Relaxed surfaces of LaCo2Ge2 (I4/mmm)

Miller indices refer to the conventional cell with roughly a = 4.2 Å, c = 9.9 Å. A slab's termination, or an adsorbate's site, needn't be the most stable one. Unless it was free, the lattice is the bulk crystal's, which may come from another functional.

A (001) slab (12 Co, 12 Ge and 6 La atoms), relaxed in r2SCAN:
30
Lattice="5.9299 0 0 0 5.7851 0 0 0 30.8039" pbc="T T F"
La 2.965 0 8.165
Ge 0 0 9.105
Ge 2.965 2.893 9.201
Co 1.446 1.445 10.335
Co 4.484 1.445 10.335
Co 1.446 4.34 10.335
Co 4.484 4.34 10.335
Ge 2.965 0 11.497
Ge 0 2.893 11.515
La 2.965 2.892 12.839
La 0 0 12.863
Ge 2.965 0 14.282
Ge 0 2.892 14.256
Co 1.482 1.453 15.402
Co 4.447 1.453 15.402
Co 1.482 4.332 15.402
Co 4.447 4.332 15.402
Ge 0 0 16.522
Ge 2.965 2.892 16.548
La 2.965 0 17.941
La 0 2.892 17.965
Ge 0 0 19.307
Ge 2.965 2.893 19.289
Co 1.519 1.445 20.469
Co 4.411 1.445 20.469
Co 1.519 4.34 20.469
Co 4.411 4.34 20.469
Ge 0 2.893 21.603
Ge 2.965 0 21.699
La 0 0 22.639

A (001) slab (12 Co, 12 Ge and 6 La atoms), relaxed in r2SCAN with the first 10 atoms held:
30
Lattice="5.9299 0 0 0 5.7851 0 0 0 29.4089" pbc="T T F"
Ge 2.965 0 12.875
Ge 0 2.893 12.875
Co 1.482 1.446 14.007
Co 4.447 1.446 14.007
Co 1.482 4.339 14.007
Co 4.447 4.339 14.007
Ge 0 0 15.139
Ge 2.965 2.893 15.139
La 2.965 0 16.534
La 0 2.893 16.534
Ge 0 0 7.948
Ge 2.965 2.893 7.948
Co 1.482 1.446 8.993
Co 4.447 1.446 8.993
Co 1.482 4.339 8.993
Co 4.447 4.339 8.993
Ge 2.965 0 10.074
Ge 0 2.893 10.074
La 0 0 11.475
La 2.965 2.893 11.475
Ge 0 0 17.883
Ge 2.965 2.893 17.883
Co 1.482 1.446 19.063
Co 4.447 1.446 19.063
Co 1.482 4.339 19.063
Co 4.447 4.339 19.063
Ge 2.965 0 20.269
Ge 0 2.893 20.269
La 0 0 21.252
La 2.965 2.893 21.252

A (103) slab (16 Co, 16 Ge and 8 La atoms), relaxed in r2SCAN:
40
Lattice="8.2844 0 0 2.2246 8.0082 0 0 0 24.7879" pbc="T T F"
Co 2.066 1.435 8.167
Co 6.208 1.435 8.167
Ge 4.242 7.152 8.25
Ge 8.384 7.152 8.25
Ge 4.135 2.414 8.613
Ge 8.277 2.414 8.613
La 2.095 4.856 8.566
La 6.237 4.856 8.566
Co 4.118 0.021 9.094
Co 8.26 0.021 9.094
Co 4.182 6.341 10.458
Co 8.325 6.341 10.458
Ge 4.123 4.022 10.831
Ge 8.265 4.022 10.831
La 2.009 1.541 11.079
La 6.152 1.541 11.079
Ge 2.116 7.076 11.279
Ge 6.258 7.076 11.279
Co 2.05 4.745 11.736
Co 6.192 4.745 11.736
Co 4.112 3.22 13.051
Co 8.254 3.22 13.051
Ge 4.046 0.89 13.509
Ge 8.189 0.89 13.509
La 4.153 6.424 13.709
La 8.295 6.424 13.709
Ge 2.039 3.943 13.957
Ge 6.181 3.943 13.957
Co 1.98 1.625 14.33
Co 6.122 1.625 14.33
Co 6.186 7.944 15.694
Co 10.329 7.944 15.694
La 4.067 3.109 16.222
La 8.209 3.109 16.222
Ge 2.028 5.552 16.175
Ge 6.17 5.552 16.175
Ge 1.92 0.814 16.538
Ge 6.062 0.814 16.538
Co 4.096 6.531 16.621
Co 8.238 6.531 16.621

A (105) slab (24 Co, 24 Ge and 12 La atoms), relaxed in r2SCAN:
60
Lattice="8.2844 0 0 -1.8152 11.5204 0 0 0 26.5411" pbc="T T F"
La 6.167 0.495 8.091
Ge 0.042 2.693 8.162
Ge 4.136 2.71 8.234
Co 0.039 4.949 8.565
Co 4.183 4.956 8.597
Co 2.079 3.331 9.208
Co 6.273 3.358 9.184
Ge 6.256 5.795 9.24
Ge 2.101 5.796 9.255
La 0.079 8.196 9.735
La 4.217 8.182 9.783
Ge 2.215 10.559 9.863
Ge 6.362 10.581 9.907
Co -0.032 1.439 10.115
Co 4.051 1.388 10.147
Co 0.159 11.134 10.962
Co 4.284 11.105 10.96
Ge 2.014 1.96 11.146
Ge 6.154 1.957 11.11
La -0.013 4.434 11.465
La 4.136 4.423 11.466
Ge 2.106 6.888 11.778
Ge 6.259 6.898 11.773
Co 2.163 9.252 11.871
Co 6.328 9.262 11.88
Co 0.042 7.402 12.801
Co 4.18 7.378 12.804
Ge 4.241 9.742 12.893
Ge 0.106 9.769 12.922
La 4.058 0.716 13.273
La 8.164 0.713 13.269
Ge 2.016 3.18 13.62
Ge 6.166 3.208 13.649
Co 2.08 5.548 13.741
Co 6.227 5.572 13.738
Co -0.041 3.697 14.671
Co 4.079 3.688 14.661
Ge 0.016 6.062 14.764
Ge 4.148 6.052 14.768
La 2.136 8.515 15.077
La 6.271 8.526 15.076
Ge 0.109 10.989 15.396
Ge 4.253 10.993 15.432
Co 1.964 1.816 15.58
Co 6.123 1.844 15.582
Co 8.172 0.041 16.394
Co 2.154 11.51 16.427
Ge 4.045 2.369 16.634
Ge -0.093 2.39 16.679
La 2.044 4.754 16.806
La 6.19 4.768 16.759
Ge 0.022 7.154 17.287
Ge 4.151 7.155 17.302
Co 0.044 9.618 17.333
Co 4.135 9.592 17.358
Co 6.224 7.993 17.944
Co 2.084 8 17.977
Ge 6.271 10.24 18.307
Ge 2.08 10.256 18.379
La 6.055 0.934 18.451

A (116) slab (16 Co, 16 Ge and 8 La atoms), relaxed in r2SCAN:
40
Lattice="5.9299 0 0 0 10.0425 0 0 0 26.3324" pbc="T T F"
Ge 0 6.883 7.882
La 0 9.92 8.219
Ge 0 3.008 8.28
Co 1.301 5.02 8.322
Co 4.629 5.02 8.322
Ge 2.965 9.391 9.175
La 2.965 2.442 9.509
Co 1.548 7.524 9.542
Co 4.382 7.524 9.542
Ge 2.965 5.671 9.822
Ge 0 1.801 10.671
Co 1.481 10.008 10.941
Co 4.449 10.008 10.941
La 0 4.96 11.01
Ge 0 8.191 11.211
Ge 2.965 4.244 12.197
Co 1.475 2.432 12.419
Co 4.455 2.432 12.419
La 2.965 7.474 12.434
Ge 2.965 0.618 12.656
Ge 0 6.747 13.676
Co 1.49 4.933 13.912
Co 4.44 4.933 13.912
La 0 9.933 13.897
Ge 0 3.121 14.135
Ge 2.965 9.216 15.121
La 2.965 2.404 15.322
Co 1.484 7.399 15.39
Co 4.446 7.399 15.39
Ge 2.965 5.563 15.661
Ge 0 1.693 16.509
La 0 4.923 16.823
Co 1.417 9.883 16.79
Co 4.513 9.883 16.79
Ge 0 8.017 17.157
Co 1.664 2.345 18.009
Co 4.266 2.345 18.009
Ge 2.965 4.356 18.052
La 2.965 7.488 18.112
Ge 2.965 0.482 18.449
